Relaxed structures from a DFT study of the I2 stacking fault on (0001) in a random wurtzite Al0.833B0.167N alloy

They can include metastable forms and reference structures, such as a clean host or a free molecule. Learned potentials proposed many of the starting structures, and made any amorphous part.

The alloy (Al60B12N72), relaxed in r2SCAN:
144
Lattice="9.0749 -5.2394 0 0 10.4787 0 0 1.7465 14.6176" pbc="T T T"
Al 3.004 3.467 0.197
Al 6.07 3.561 0.223
Al 1.497 6.064 0.243
Al 4.623 6.075 0.226
B 7.566 -4.273 0.303
Al 6.125 -1.764 0.29
B 9.005 -1.751 0.281
Al 3.111 -1.736 0.325
Al 1.512 0.938 0.326
Al 7.589 0.856 0.266
Al 0.004 8.819 0.28
Al 4.536 0.856 0.354
N 9.03 -1.695 1.908
N 7.557 6.187 1.923
N 5.879 -1.595 2.146
N 7.537 0.894 2.101
N 3.059 3.29 2.135
N 6.062 3.481 2.1
N 1.539 6.111 2.123
N 4.57 6.075 2.101
N 1.688 0.987 2.21
N 0.058 8.785 2.158
N 3.232 8.821 2.219
N 4.404 0.797 2.268
Al 0.019 1.803 2.605
Al 1.519 4.304 2.637
Al 7.485 -0.822 2.74
B 3.049 1.676 2.745
Al 6.021 1.712 2.745
Al 9.046 1.744 2.729
Al 4.535 4.319 2.713
Al 7.565 4.441 2.661
Al 3.078 6.999 2.715
Al 6.033 7.09 2.696
Al 1.627 9.66 2.733
B 4.561 -0.902 2.771
N 4.669 -0.955 4.382
N 3.062 1.722 4.368
N 9.012 -3.435 4.494
N 1.468 4.344 4.507
N 7.531 4.475 4.544
N 7.396 -0.746 4.649
N 8.88 1.643 4.622
N 6.201 1.66 4.634
N 4.568 4.402 4.573
N 3.023 6.976 4.588
N 6.049 7.267 4.58
N 1.521 9.586 4.59
Al 8.976 -1.682 5.128
Al 4.585 0.785 5.056
Al 1.481 0.912 5.074
Al 3.027 3.48 5.071
Al 6.081 3.471 5.146
Al 9.015 3.488 5.129
Al 1.464 6.101 5.122
Al 3.108 8.753 5.121
B 5.937 -1.62 5.156
B 7.497 0.836 5.179
Al 4.614 6.199 5.182
Al 7.478 6.241 5.184
N 5.801 -1.542 6.736
N 7.552 0.838 6.796
N 9.03 -1.726 6.976
N 4.457 0.681 6.952
N 1.402 0.915 6.969
N 6.028 3.436 6.999
N 3.042 3.473 6.956
N 9.031 3.527 7.004
N 1.57 6.146 6.982
N 3.169 8.846 7.002
N 4.726 6.162 7.081
N 7.339 6.188 7.097
B 4.543 -0.898 7.405
Al 7.414 -0.946 7.447
Al 6.007 1.634 7.476
Al 2.997 1.694 7.54
Al 9.043 1.726 7.501
Al 1.518 9.622 7.55
Al 8.953 -3.439 7.627
Al 1.518 4.372 7.56
Al 4.553 4.356 7.613
Al 7.487 4.364 7.642
Al 3.115 7.055 7.581
B 6.023 6.567 7.784
N 4.587 -0.962 9.192
N 6.017 6.692 9.289
N 7.604 -1.101 9.446
N 3.015 1.713 9.406
N 6.049 1.653 9.362
N 9.007 1.717 9.392
N 1.589 4.366 9.436
N 3.012 7.008 9.434
N 1.423 9.603 9.445
N 8.938 -3.373 9.518
N 4.663 4.427 9.509
N 7.348 4.442 9.541
Al 3.06 -0.086 9.939
Al 4.633 7.761 9.935
Al 6.067 -0.114 9.957
Al 1.525 2.619 10.049
Al 4.561 2.604 9.991
Al 7.492 2.614 10.022
Al 0.047 5.208 10.028
B 5.981 5.249 9.98
B 7.836 -2.483 10.091
Al 3.083 5.292 10.112
Al 8.958 5.28 10.062
Al 1.469 7.808 10.055
N 7.642 -2.565 11.628
N 3.059 -0.107 11.832
N 6.108 -0.049 11.845
N 4.526 2.613 11.843
N 5.866 5.359 11.758
N 1.536 2.621 11.913
N 7.533 2.615 11.892
N 9.052 5.231 11.919
N 0.221 5.314 11.917
N 4.591 7.671 11.889
N 3.027 5.412 12.015
N 1.496 7.642 11.981
Al 6.111 -1.814 12.434
Al 4.57 0.847 12.435
Al 6.002 3.565 12.426
B 4.5 6.146 12.432
Al 7.5 6.185 12.395
Al 1.556 0.845 12.486
Al 7.66 0.85 12.485
Al 0.042 3.542 12.529
Al 3.05 3.555 12.476
B 1.497 6.102 12.524
Al 3.055 8.595 12.469
Al 0.001 8.693 12.492
N 4.538 6.107 14.08
N 1.355 5.996 14.216
N 6.251 -1.822 14.339
N 4.619 0.861 14.281
N 3.043 3.465 14.303
N 6.063 3.516 14.302
N 7.588 6.383 14.32
N 3.067 8.711 14.332
N 0.003 8.786 14.335
N 8.938 -1.653 14.432
N 7.737 0.781 14.361
N 1.57 0.904 14.359

The alloy (Al60B12N72), relaxed in r2SCAN:
144
Lattice="9.0749 -5.2394 0 0 10.4787 0 1.5125 -0.8732 14.6067" pbc="T T T"
Al 2.994 3.454 0.206
Al 6.063 3.547 0.23
Al 1.488 6.06 0.248
Al 4.612 6.073 0.234
B 7.564 -4.279 0.313
Al 6.119 -1.765 0.297
B 9.002 -1.76 0.28
Al 3.105 -1.732 0.33
Al 7.579 0.846 0.269
Al 1.504 0.931 0.324
Al 9.076 3.57 0.283
Al 4.527 0.848 0.354
N 7.558 -4.295 1.93
N 9.028 -1.701 1.911
N 7.534 0.887 2.103
N 3.058 3.284 2.142
N 6.059 3.475 2.104
N 1.538 6.104 2.127
N 4.564 6.073 2.112
N 3.236 -1.661 2.223
N 5.877 -1.595 2.154
N 1.693 0.982 2.209
N 9.138 3.538 2.157
N 4.406 0.79 2.268
Al 9.097 -3.442 2.603
Al 1.515 4.299 2.645
Al 6.032 -3.392 2.695
Al 1.631 -0.824 2.729
B 3.06 1.671 2.748
Al 6.022 1.71 2.748
Al 9.045 1.737 2.726
Al 4.535 4.315 2.72
Al 7.568 4.434 2.655
Al 3.071 6.997 2.727
B 4.561 -0.9 2.777
Al 7.486 -0.827 2.752
N 4.674 -0.956 4.401
N 3.087 1.721 4.366
N 9.026 -3.446 4.49
N 1.463 4.344 4.518
N 7.545 4.471 4.535
N 6.053 -3.217 4.583
N 8.879 1.642 4.614
N 6.211 1.672 4.633
N 4.574 4.403 4.583
N 3.011 6.975 4.608
N 1.536 9.584 4.577
N 7.399 -0.75 4.666
Al 3.109 -1.722 5.14
Al 8.976 -1.701 5.137
Al 4.614 0.79 5.08
Al 1.511 0.908 5.052
Al 3.027 3.478 5.069
Al 9.035 3.486 5.113
Al 1.445 6.1 5.145
Al 7.492 -4.248 5.179
B 5.933 -1.647 5.16
B 7.504 0.864 5.181
Al 6.098 3.481 5.154
Al 4.609 6.201 5.182
N 5.8 -1.601 6.761
N 7.554 0.87 6.79
N 1.484 0.915 6.931
N 3.035 3.486 6.947
N 9.015 -1.776 6.988
N 3.17 -1.626 7.028
N 4.529 0.704 6.985
N 6.065 3.482 7.013
N 9.082 3.527 6.974
N 1.526 6.143 7.02
N 4.717 6.188 7.081
N 7.358 6.182 7.089
Al 7.411 -0.914 7.406
B 4.546 -0.886 7.45
Al 6.06 1.708 7.542
Al 9.028 -3.522 7.61
Al 1.53 -0.829 7.564
Al 3.054 1.712 7.553
Al 9.011 1.761 7.559
Al 1.482 4.35 7.559
Al 4.551 4.368 7.582
Al 3.082 7.047 7.582
Al 7.575 4.35 7.666
B 6.031 6.699 7.687
N 4.551 -0.88 9.164
N 6.059 6.899 9.225
N 7.523 -0.933 9.316
N 3.107 1.75 9.425
N 1.458 4.333 9.431
N 4.544 4.388 9.448
N 9.103 -3.727 9.494
N 1.364 -0.785 9.468
N 8.85 1.834 9.499
N 6.218 1.879 9.468
N 2.942 6.984 9.454
N 7.714 4.268 9.558
Al 7.584 -2.699 9.946
Al 6.048 0.023 9.917
Al 4.543 7.845 9.891
Al 3.028 -0.025 9.96
Al 8.987 0.002 9.996
B 7.547 2.666 10.045
Al 1.391 7.898 10.035
Al 1.556 2.56 10.051
Al 4.603 2.665 10.105
Al 6.124 5.149 10.059
Al 2.989 5.193 10.077
B 9.129 5.194 10.052
N 9.136 -5.223 11.662
N 7.606 -2.674 11.832
N 3.051 -0.016 11.846
N 6.011 -0.008 11.784
N 7.379 2.715 11.777
N 4.562 7.773 11.792
N 9.027 -0.016 11.872
N 1.735 2.681 11.928
N 1.474 7.837 11.903
N 4.541 2.789 12.013
N 3.001 5.023 11.993
N 6.073 5.059 11.953
Al 6.072 -1.766 12.411
Al 4.544 0.924 12.449
Al 7.494 0.923 12.412
Al 9.006 3.549 12.418
Al 9.167 -1.781 12.474
Al 1.542 0.889 12.493
B 2.999 3.474 12.534
B 5.986 3.516 12.46
Al 4.542 6.001 12.479
Al 7.63 6.036 12.451
Al 1.493 6.065 12.482
Al 3.051 8.703 12.458
N 6.038 3.476 14.09
N 2.863 3.37 14.213
N 7.757 -4.444 14.35
N 6.125 -1.761 14.261
N 3.076 -1.72 14.337
N 4.546 0.835 14.281
N 7.563 0.881 14.289
N 9.093 3.748 14.333
N 4.567 6.099 14.336
N 1.503 6.157 14.326
N 10.449 -4.285 14.417
N 9.244 -1.848 14.35

The alloy (Al60B12N72), relaxed in r2SCAN:
144
Lattice="9.0749 -5.2394 0 0 10.4787 0 -1.5125 -0.8732 14.6059" pbc="T T T"
Al 2.993 3.451 0.199
Al 6.067 3.547 0.23
Al 4.617 6.071 0.228
B 7.565 -4.271 0.31
Al 6.124 -1.763 0.294
B 9 -1.758 0.275
Al 3.106 -1.738 0.328
Al 7.585 0.847 0.272
Al 1.503 0.938 0.325
Al 1.482 6.053 0.255
Al -0.004 8.808 0.293
Al 4.534 0.844 0.351
N 7.558 -4.291 1.931
N -0.048 3.542 1.911
N 5.879 -1.593 2.15
N 7.536 0.891 2.105
N 3.057 3.286 2.134
N 6.061 3.476 2.105
N 1.533 6.105 2.134
N 4.571 6.072 2.104
N 3.235 -1.66 2.223
N 1.688 0.988 2.212
N 0.058 8.779 2.169
N 4.405 0.792 2.262
Al 0.021 1.803 2.611
Al 1.517 4.298 2.644
Al 6.03 -3.389 2.698
Al 1.629 -0.819 2.731
Al 7.485 -0.823 2.75
B 3.054 1.68 2.744
Al 6.018 1.708 2.744
Al 4.534 4.316 2.714
Al 7.565 4.44 2.662
Al -0.033 6.979 2.738
Al 3.078 6.993 2.717
B 4.561 -0.896 2.772
N 4.673 -0.947 4.384
N 3.081 1.733 4.363
N -0.047 1.806 4.504
N 1.471 4.346 4.514
N 7.538 4.479 4.547
N 6.05 -3.213 4.585
N 1.534 -0.889 4.589
N 6.201 1.667 4.627
N 4.574 4.402 4.574
N -0.197 6.888 4.629
N 3.031 6.966 4.595
N 7.396 -0.737 4.662
Al 3.12 -1.732 5.115
Al 4.595 0.792 5.073
Al 1.517 0.919 5.065
Al 3.033 3.487 5.082
Al 6.087 3.472 5.145
Al -0.099 3.562 5.134
Al 1.461 6.104 5.127
Al -0.048 8.733 5.124
Al 7.489 -4.232 5.179
B 5.934 -1.62 5.16
B 7.482 0.868 5.187
Al 4.624 6.188 5.194
N 5.799 -1.546 6.733
N 7.522 0.889 6.81
N 3.19 -1.656 6.99
N 4.47 0.701 6.97
N 1.491 0.93 6.954
N 6.049 3.448 6.995
N -0.054 3.522 6.98
N 3.049 3.507 6.968
N 1.559 6.155 6.988
N -0.014 8.778 6.998
N 7.372 -4.276 7.093
N 4.753 6.14 7.112
B 4.543 -0.897 7.419
Al 7.397 -0.893 7.416
Al 1.563 -0.849 7.518
Al 5.973 1.683 7.55
Al -0.043 6.977 7.516
Al -0.034 1.785 7.593
Al 3.049 1.75 7.594
Al 1.5 4.382 7.566
Al 7.518 4.37 7.617
Al 3.121 7.03 7.573
Al 4.581 4.321 7.658
B 6.055 -3.893 7.756
N 4.555 -0.933 9.146
N 6.069 -3.745 9.301
N 7.483 -0.908 9.337
N 1.503 -0.882 9.396
N 0.073 1.744 9.45
N 1.527 4.378 9.435
N 3.035 6.918 9.439
N -0.107 6.957 9.421
N 5.836 1.824 9.5
N 3.194 1.885 9.498
N 7.404 4.43 9.499
N 4.695 4.256 9.56
Al 4.593 -2.678 9.894
Al 3.083 0.006 9.919
Al 7.58 -2.671 9.983
Al -0.03 -0.013 10.041
Al 5.97 -0.007 9.953
Al 7.441 2.631 10.045
B 6.076 5.123 10.031
Al -0.054 5.165 10.03
Al 1.485 7.809 9.993
Al 1.575 2.664 10.117
B 4.527 2.656 10.059
Al 3.097 5.153 10.078
N 6.099 5.277 11.628
N 4.619 -2.653 11.798
N 3.024 -0.016 11.787
N 6.014 -0.013 11.84
N 4.369 2.714 11.778
N 7.768 -2.554 11.885
N 0.011 -0.006 11.905
N 7.527 2.604 11.911
N 1.509 7.761 11.868
N 1.515 2.783 12.017
N -0.029 5.011 11.963
N 3.046 5.046 11.97
Al 3.059 -1.778 12.403
Al 4.493 0.924 12.412
Al 5.984 3.563 12.414
Al 4.597 6.054 12.432
Al 7.578 -4.33 12.493
Al 6.152 -1.766 12.465
Al 7.548 0.826 12.47
Al 1.536 0.915 12.451
B -0.029 3.471 12.508
B 2.963 3.518 12.472
Al 1.506 5.981 12.493
Al 0.014 8.708 12.5
N 3.016 3.469 14.093
N -0.169 3.365 14.201
N 4.734 -4.439 14.336
N 3.105 -1.768 14.255
N 6.222 -1.841 14.344
N 1.529 0.83 14.283
N 4.548 0.881 14.288
N 7.556 0.918 14.319
N 6.07 3.756 14.329
N 1.536 6.084 14.347
N 7.417 -4.276 14.414
N 0.045 -1.718 14.368

The alloy (Al60B12N72), relaxed in r2SCAN:
144
Lattice="9.0749 -5.2394 0 0 10.4787 0 1.5125 0.8732 14.6002" pbc="T T T"
Al 2.999 3.442 0.212
Al 6.053 3.525 0.244
Al 4.595 6.041 0.228
B 7.539 -4.287 0.318
Al 6.108 -1.78 0.299
B 8.99 -1.769 0.301
Al 4.523 0.824 0.348
Al 7.594 0.844 0.279
Al 1.51 0.939 0.334
Al 9.078 3.569 0.301
Al 1.489 6.049 0.261
Al 3.093 8.73 0.329
N 9.026 -1.694 1.928
N 7.54 6.186 1.935
N 7.544 0.893 2.111
N 3.057 3.278 2.143
N 6.051 3.467 2.116
N 1.539 6.104 2.138
N 4.557 6.062 2.103
N 5.874 -1.592 2.156
N 1.694 0.982 2.218
N 9.14 3.538 2.17
N 3.231 8.814 2.226
N 4.4 0.782 2.266
Al 9.089 -3.441 2.6
Al 6.018 1.699 2.746
Al 9.05 1.74 2.744
Al 1.515 4.296 2.654
Al 4.529 4.312 2.725
Al 7.563 4.434 2.651
Al 3.078 6.993 2.729
Al 6.019 7.087 2.7
Al 1.631 9.656 2.743
B 4.558 -0.891 2.777
Al 7.486 -0.824 2.756
B 3.056 1.667 2.755
N 4.675 -0.937 4.397
N 3.081 1.723 4.377
N 9.022 -3.438 4.491
N 1.47 4.341 4.528
N 7.549 4.474 4.53
N 6.213 1.667 4.629
N 8.896 1.651 4.633
N 4.572 4.406 4.581
N 3.038 6.974 4.607
N 6.049 7.269 4.586
N 1.537 9.588 4.6
N 7.408 -0.737 4.67
Al 8.977 -1.696 5.146
Al 4.609 0.802 5.096
Al 1.497 0.917 5.071
Al 3.035 3.48 5.084
Al 6.097 3.479 5.126
Al 9.029 3.496 5.136
Al 1.477 6.102 5.14
Al 3.125 8.755 5.134
B 5.94 -1.604 5.17
B 7.512 0.878 5.186
Al 4.63 6.195 5.203
Al 7.486 6.236 5.164
N 5.811 -1.511 6.738
N 7.574 0.908 6.798
N 9.014 -1.759 7.005
N 4.497 0.741 7.006
N 1.427 0.926 6.96
N 3.046 3.484 6.964
N 6.061 3.47 6.963
N 9.064 3.542 7.013
N 1.605 6.143 7.004
N 3.198 8.846 7.015
N 4.769 6.149 7.124
N 7.348 6.17 7.065
B 4.564 -0.858 7.447
Al 7.419 -0.861 7.405
Al 6.051 1.729 7.539
Al 9.094 1.747 7.528
Al 1.559 9.639 7.541
Al 8.945 -3.506 7.641
Al 2.994 1.717 7.571
Al 4.582 4.311 7.621
Al 1.501 4.356 7.558
Al 7.511 4.361 7.649
Al 3.17 7.046 7.595
B 6.081 6.575 7.764
N 4.594 -0.865 9.134
N 7.518 -0.839 9.307
N 6.168 6.79 9.296
N 2.967 1.743 9.436
N 9.117 1.75 9.415
N 1.504 4.313 9.418
N 1.504 9.603 9.407
N 8.821 -3.665 9.529
N 6.099 1.981 9.462
N 4.69 4.224 9.501
N 7.392 4.437 9.543
N 3.129 6.945 9.45
Al 6.048 -1.822 9.83
Al 4.575 0.905 9.895
Al 3.084 8.756 9.92
Al 8.993 -1.79 9.969
Al 1.435 0.862 10.04
Al 7.569 0.911 9.985
Al 9.027 3.524 10.006
B 7.45 6 10.033
Al 1.578 6.08 10.023
Al 3.04 3.488 10.067
B 6.05 3.58 10.057
Al 4.61 5.99 10.085
N 6.024 -1.81 11.743
N 6.044 3.651 11.717
N 7.323 6.006 11.697
N 9.035 -1.772 11.834
N 4.562 0.902 11.776
N 3.077 8.742 11.808
N 1.492 0.92 11.908
N 7.63 0.874 11.855
N 9.097 3.51 11.879
N 1.733 6.007 11.929
N 2.992 3.656 11.961
N 4.54 5.899 11.983
Al 7.527 -2.702 12.396
Al 3.051 0.023 12.447
Al 6.073 -0.03 12.382
Al 4.557 2.687 12.39
Al 7.533 2.662 12.417
B 5.969 5.177 12.352
Al 8.991 5.294 12.448
Al 1.571 7.845 12.434
Al 4.539 7.758 12.434
Al 9.169 -0.034 12.472
B 2.996 5.144 12.516
Al 1.477 2.679 12.554
N 6.045 5.187 14.032
N 6.112 -0.043 14.242
N 4.556 2.577 14.239
N 2.875 5.112 14.208
N 7.719 -2.717 14.324
N 3.068 0.037 14.334
N 7.561 2.605 14.295
N 4.56 7.826 14.306
N 1.519 7.906 14.296
N 9.238 -0.104 14.357
N 9.074 5.478 14.36
N 10.446 -2.525 14.459

The alloy (Al60B12N72), relaxed in r2SCAN:
144
Lattice="9.0749 -5.2394 0 0 10.4787 0 -1.5125 0.8732 14.6087" pbc="T T T"
Al 6.058 3.538 0.235
Al 1.482 6.055 0.242
B 7.556 -4.272 0.3
Al 6.107 -1.763 0.306
B 8.998 -1.761 0.256
Al 3.084 -1.721 0.316
Al 7.597 0.833 0.263
Al 1.488 0.938 0.33
Al 2.976 3.452 0.253
Al 4.592 6.066 0.261
Al 0.005 8.797 0.291
Al 4.526 0.854 0.352
N 7.554 -4.297 1.922
N -0.053 3.539 1.903
N 7.546 0.889 2.097
N 6.057 3.472 2.11
N 1.535 6.105 2.124
N 4.56 6.072 2.127
N 3.226 -1.652 2.218
N 5.874 -1.587 2.159
N 1.685 0.984 2.217
N 3.051 3.282 2.169
N 0.071 8.772 2.16
N 4.403 0.796 2.269
Al 0.014 1.801 2.604
Al 7.571 4.434 2.647
Al 6.028 -3.388 2.7
Al 1.629 -0.818 2.745
Al 7.488 -0.825 2.75
Al 6.025 1.704 2.744
Al 1.506 4.299 2.651
Al 4.534 4.316 2.73
Al -0.025 6.978 2.737
Al 3.073 7.003 2.724
B 4.559 -0.885 2.775
B 3.053 1.677 2.759
N 4.675 -0.938 4.395
N 3.08 1.723 4.381
N -0.054 1.805 4.493
N 1.469 4.344 4.522
N 7.552 4.477 4.527
N 6.052 -3.209 4.588
N 6.216 1.669 4.625
N 4.577 4.407 4.589
N -0.179 6.891 4.624
N 3.034 6.976 4.602
N 1.536 9.59 4.6
N 7.408 -0.736 4.661
Al 3.124 -1.724 5.131
Al 4.612 0.801 5.091
Al 1.497 0.92 5.072
Al 3.034 3.483 5.083
Al 6.103 3.479 5.13
Al -0.098 3.55 5.141
Al 1.474 6.102 5.134
Al -0.046 8.734 5.134
Al 7.487 -4.241 5.168
B 5.942 -1.608 5.167
B 7.513 0.875 5.181
Al 4.627 6.199 5.206
N 5.814 -1.518 6.739
N 7.577 0.901 6.788
N 3.199 -1.639 7.01
N 4.505 0.733 7.001
N 1.434 0.93 6.962
N -0.059 3.492 6.994
N 3.05 3.486 6.967
N 6.072 3.465 6.969
N 1.597 6.136 6.993
N -0.009 8.778 7.009
N 4.764 6.153 7.136
N 7.352 6.175 7.07
B 4.563 -0.869 7.445
Al 7.421 -0.864 7.406
Al 1.562 -0.841 7.529
Al 6.063 1.717 7.537
Al 0.016 6.98 7.524
Al 3.011 1.715 7.566
Al -0.122 1.756 7.63
Al 4.593 4.309 7.618
Al 1.501 4.356 7.564
Al 3.144 7.039 7.597
Al 7.519 4.365 7.658
B 6.083 6.584 7.769
N 4.583 -0.884 9.139
N 7.515 -0.848 9.31
N 6.171 6.797 9.304
N 3.004 1.737 9.431
N 1.505 4.298 9.427
N 0.031 6.978 9.404
N 1.507 9.605 9.391
N -0.227 1.624 9.51
N 6.125 1.949 9.46
N 4.715 4.22 9.501
N 3.061 6.927 9.453
N 7.422 4.448 9.55
Al 6.042 -1.826 9.833
Al 3.063 -1.743 9.93
Al 4.599 0.882 9.908
Al 1.451 0.87 9.995
Al 7.596 0.878 10.014
Al -0.085 3.486 10.019
Al 3.064 3.486 10.049
Al 4.563 6.005 10.044
B 7.517 6.054 10.023
Al -0.036 8.752 9.988
B 6.069 3.527 10.05
Al 1.513 6.046 10.086
N 5.999 -1.815 11.737
N 6.081 3.476 11.682
N 7.502 6.132 11.661
N 1.511 0.937 11.847
N 4.605 0.857 11.804
N 0.037 8.723 11.849
N 3.031 8.71 11.827
N 7.772 0.748 11.911
N -0.054 3.653 11.931
N 3.019 3.666 11.928
N 4.326 5.985 11.929
N 1.489 5.903 12.016
Al 6.135 -0.071 12.428
Al -0.016 0.024 12.41
Al 3.044 0.008 12.413
Al 4.547 2.645 12.403
Al 7.598 2.582 12.401
Al 6.004 5.243 12.413
Al 7.514 -2.602 12.464
Al 1.498 2.71 12.459
B -0.032 5.148 12.503
B 2.947 5.178 12.492
Al 1.525 7.773 12.459
Al 4.518 7.786 12.463
N 2.985 5.211 14.129
N -0.171 5.104 14.211
N 6.208 -0.113 14.324
N 0.017 0.049 14.304
N 3.091 -0.009 14.267
N 1.509 2.592 14.294
N 4.562 2.614 14.282
N 7.552 2.663 14.267
N 6.079 5.458 14.33
N 1.535 7.846 14.331
N 4.703 -2.698 14.365
N 7.409 -2.548 14.403

The alloy (Al60B12N72), relaxed in r2SCAN:
144
Lattice="9.0749 -5.2394 0 0 10.4787 0 0 -1.7465 14.6046" pbc="T T T"
Al 2.99 3.456 0.23
Al 6.059 3.524 0.241
Al 4.609 6.06 0.238
B 7.548 -4.28 0.305
Al 6.109 -1.773 0.289
B 8.991 -1.765 0.262
Al 3.097 -1.735 0.334
Al 7.597 0.829 0.269
Al 1.494 0.945 0.328
Al 1.49 6.052 0.27
Al 0.01 8.805 0.298
Al 4.519 0.841 0.358
N 7.547 -4.29 1.925
N 9.019 -1.693 1.906
N 7.546 0.884 2.104
N 6.053 3.465 2.112
N 1.541 6.104 2.146
N 4.568 6.069 2.111
N 3.233 -1.66 2.23
N 5.877 -1.593 2.15
N 1.685 0.986 2.214
N 3.055 3.284 2.152
N 0.068 8.774 2.166
N 4.4 0.788 2.271
Al 0.012 1.805 2.6
Al 7.566 4.434 2.643
Al 6.028 -3.388 2.703
Al 1.63 -0.821 2.74
Al 6.023 1.699 2.744
Al 9.049 1.738 2.743
Al 1.508 4.296 2.653
Al 4.534 4.314 2.725
Al 3.082 6.996 2.733
B 4.56 -0.893 2.778
Al 7.486 -0.828 2.754
B 3.053 1.672 2.755
N 4.68 -0.941 4.398
N 3.078 1.723 4.372
N 9.02 -3.434 4.488
N 1.469 4.341 4.525
N 7.547 4.473 4.522
N 6.053 -3.21 4.59
N 1.537 -0.893 4.594
N 8.894 1.65 4.633
N 6.214 1.667 4.627
N 4.573 4.405 4.582
N 3.039 6.975 4.615
N 7.406 -0.741 4.667
Al 3.125 -1.719 5.136
Al 8.979 -1.693 5.147
Al 4.607 0.8 5.083
Al 1.496 0.915 5.062
Al 3.034 3.478 5.08
Al 6.099 3.479 5.131
Al 9.027 3.499 5.133
Al 1.474 6.099 5.139
Al 7.489 -4.247 5.163
B 5.95 -1.606 5.172
B 7.507 0.872 5.185
Al 4.632 6.192 5.207
N 5.822 -1.518 6.752
N 7.567 0.899 6.796
N 1.429 0.921 6.943
N 9.025 -1.752 7.002
N 3.199 -1.622 7.021
N 4.497 0.728 6.988
N 3.047 3.471 6.959
N 6.059 3.465 6.97
N 9.058 3.548 7.008
N 1.596 6.139 7.005
N 7.355 -4.314 7.06
N 4.769 6.142 7.133
B 4.572 -0.85 7.444
Al 7.436 -0.865 7.424
Al 1.548 -0.834 7.547
Al 6.039 1.716 7.526
Al 0.003 6.991 7.513
Al 8.957 -3.501 7.619
Al 2.995 1.699 7.56
Al 1.515 4.35 7.57
Al 4.575 4.296 7.63
Al 3.162 7.052 7.574
Al 7.503 4.357 7.673
B 6.094 -3.887 7.754
N 4.61 -0.854 9.162
N 6.19 -3.666 9.281
N 7.571 -0.846 9.339
N 1.486 -0.865 9.421
N 2.96 1.697 9.416
N 6.065 1.951 9.441
N 1.547 4.312 9.438
N 0.001 7.006 9.388
N 3.105 6.965 9.419
N 8.849 -3.648 9.49
N 4.655 4.2 9.523
N 7.386 4.434 9.571
Al 6.079 -1.808 9.839
Al 3.077 -1.709 9.903
Al 4.561 0.913 9.942
B 7.515 -4.455 10.017
Al 9.062 -1.805 10.003
Al 7.552 0.914 9.993
Al 9.007 3.529 10.017
Al 4.608 6.021 9.995
Al 1.539 6.112 9.975
Al 1.423 0.873 10.062
Al 3.038 3.398 10.116
B 5.945 3.459 10.084
N 7.507 -4.396 11.633
N 5.855 3.376 11.737
N 6.094 -1.752 11.754
N 3.064 -1.67 11.786
N 1.559 6.111 11.85
N 7.592 0.87 11.869
N 4.532 1.037 11.861
N 0.199 3.385 11.911
N 9.064 3.535 11.891
N 4.54 6.07 11.857
N 1.463 1.044 11.958
N 3.003 3.277 12.019
Al 7.631 -2.669 12.393
Al 4.56 -2.619 12.4
Al 6.033 0.02 12.424
Al 3.021 0.089 12.435
B 4.453 2.55 12.422
Al 7.5 2.658 12.45
Al 0.055 5.208 12.448
Al 6.051 5.151 12.388
Al 1.55 7.892 12.444
Al 9.015 -5.175 12.498
B 1.478 2.531 12.516
Al 3.034 5.144 12.475
N 4.529 2.588 14.072
N 1.348 2.495 14.21
N 7.715 -2.733 14.301
N 1.559 -2.576 14.334
N 4.602 -2.636 14.256
N 3.029 -0.029 14.273
N 6.058 -0.024 14.297
N 3.051 5.215 14.34
N 6.229 5.152 14.312
N 0.006 5.28 14.306
N 8.921 -5.138 14.418
N 7.572 2.853 14.36
